Relaxed structures from a DFT study of the aqueous cleavage of the Ta-N bond of TaO(OH)2-NHTaO(OH)2 (a cluster model of the oxidised surface of a nitride of Ta) by H2O2 (keeping its O-O bond); 3 further explicit waters

They can include metastable forms and fragments. Learned potentials proposed many of the starting structures.

The reactants' complex (13 H, 1 N, 11 O and 2 Ta atoms, singlet), relaxed in B3LYP-D4 in a continuum of water:
27
pbc="F F F"
O -1.587 0.785 0.206
Ta -0.33 1.685 -0.642
O -0.329 3.359 0.326
O 0.483 0.018 -1.77
N 1.564 1.201 0.347
Ta 1.422 -0.409 1.907
O 3.033 -0.711 2.549
O 1.328 -1.489 0.161
O 0.248 -1.721 2.76
O -1.181 -2.489 -0.158
O -1.889 -1.792 0.884
O 0.821 1.114 2.998
O -0.942 2.295 -2.377
O -1.498 -1.448 -2.713
H 0.309 4.075 0.183
H -0.244 -0.476 -2.26
H 0.898 -0.662 -1.151
H 1.975 -2.204 0.065
H -0.611 -1.848 2.304
H -0.231 -2.212 -0.015
H 1.91 2.043 0.815
H 2.283 0.934 -0.333
H 0.044 1.643 2.765
H -1.744 1.953 -2.802
H -2.315 -0.938 -2.825
H -1.839 -0.835 0.601
H -1.576 -1.872 -1.826

The products' complex (13 H, 1 N, 11 O and 2 Ta atoms, singlet), relaxed in B3LYP-D4 in a continuum of water:
27
pbc="F F F"
O -0.704 -0.022 -2.368
Ta 1.215 -0.148 -1.825
O 2.251 -0.221 -3.245
O 1.002 -1.997 -1.278
N 0.963 2.127 -1.878
Ta -0.461 -1.208 2.073
O -1.708 -0.727 3.457
O -1.017 -2.515 0.716
O 0.385 -2.708 2.944
O -2.264 -0.38 -0.262
O -1.334 0.051 0.733
O 1.055 -0.073 2.058
O 2.307 0.339 -0.231
O -0.776 2.714 0.436
H -1.027 1.769 0.57
H 0.356 -2.291 -0.601
H -1.034 0.628 -3.006
H -1.672 -2.121 0.099
H 0.25 -3.658 2.81
H -1.747 -0.21 -1.108
H 0.352 2.439 -1.102
H 0.537 2.461 -2.748
H 1.583 0.118 1.225
H 2.968 1.048 -0.233
H -1.725 -1.207 4.3
H 1.852 2.625 -1.779
H -1.608 3.168 0.24

An intermediate (13 H, 1 N, 11 O and 2 Ta atoms, singlet), relaxed in B3LYP-D4 in a continuum of water:
27
pbc="F F F"
O 1.754 -1.775 -0.303
Ta 0.024 -2.119 -0.129
O -0.125 -2.592 1.738
O -0.253 -1.359 -2.183
N -1.223 -0.421 0.295
Ta -0.485 1.664 1.027
O -2.203 1.667 1.948
O -0.076 3.48 1.629
O 0.48 0.718 2.425
O 2.402 0.637 0.596
O 1.283 1.299 -0.019
O -0.988 2.268 -0.752
O -0.605 -3.799 -0.841
O 0.928 0.895 -2.601
H 0.446 -2.243 2.439
H 0.203 -0.482 -2.427
H -1.14 -1.355 -2.577
H 0.174 3.659 2.548
H 1.39 0.447 2.188
H 2.288 -0.296 0.256
H -1.871 -0.745 1.021
H -1.81 -0.205 -0.516
H -0.617 2.082 -1.629
H -0.093 -4.363 -1.441
H -2.843 0.97 2.144
H 1.242 1.06 -1.667
H 1.714 0.908 -3.168

An intermediate (13 H, 1 N, 11 O and 2 Ta atoms, singlet), relaxed in B3LYP-D4 in a continuum of water:
27
pbc="F F F"
O -2.085 0.609 -0.74
Ta -0.626 1.341 -1.438
O -0.451 3.002 -0.506
O 0.08 -0.483 -2.471
N 1.085 0.628 -0.316
Ta 1.069 -1.14 1.137
O 2.799 -1.013 1.448
O 0.854 -2.13 -0.645
O 0.708 -2.763 2.184
O -1.713 -2.561 -0.062
O -1.414 -1.419 0.763
O 0.276 0.185 2.39
O -0.889 2.028 -3.225
O 0.024 2.922 2.136
H -0.312 3.074 0.48
H -0.502 -0.856 -3.151
H 0.388 -1.235 -1.862
H 1.512 -2.807 -0.864
H -0.165 -3.185 2.161
H -0.835 -2.69 -0.506
H 1.423 1.409 0.255
H 1.853 0.419 -0.964
H -0.652 0.06 2.646
H -1.715 1.923 -3.722
H 0.844 3.368 2.396
H -1.758 -0.644 0.218
H 0.202 1.957 2.256

A reactant or product on its own (3 H, 5 O and 1 Ta atoms, singlet), relaxed in B3LYP-D4 in a continuum of water:
9
pbc="F F F"
O -0.532 -0.903 1.978
Ta -0.109 -0.066 0.5
O 0.951 1.481 0.921
O -1.707 0.456 -0.43
O 0.929 -1.401 -0.538
O 1.232 -0.599 -1.722
H 1.219 1.741 1.817
H -2.613 0.272 -0.135
H 0.631 -0.98 -2.391
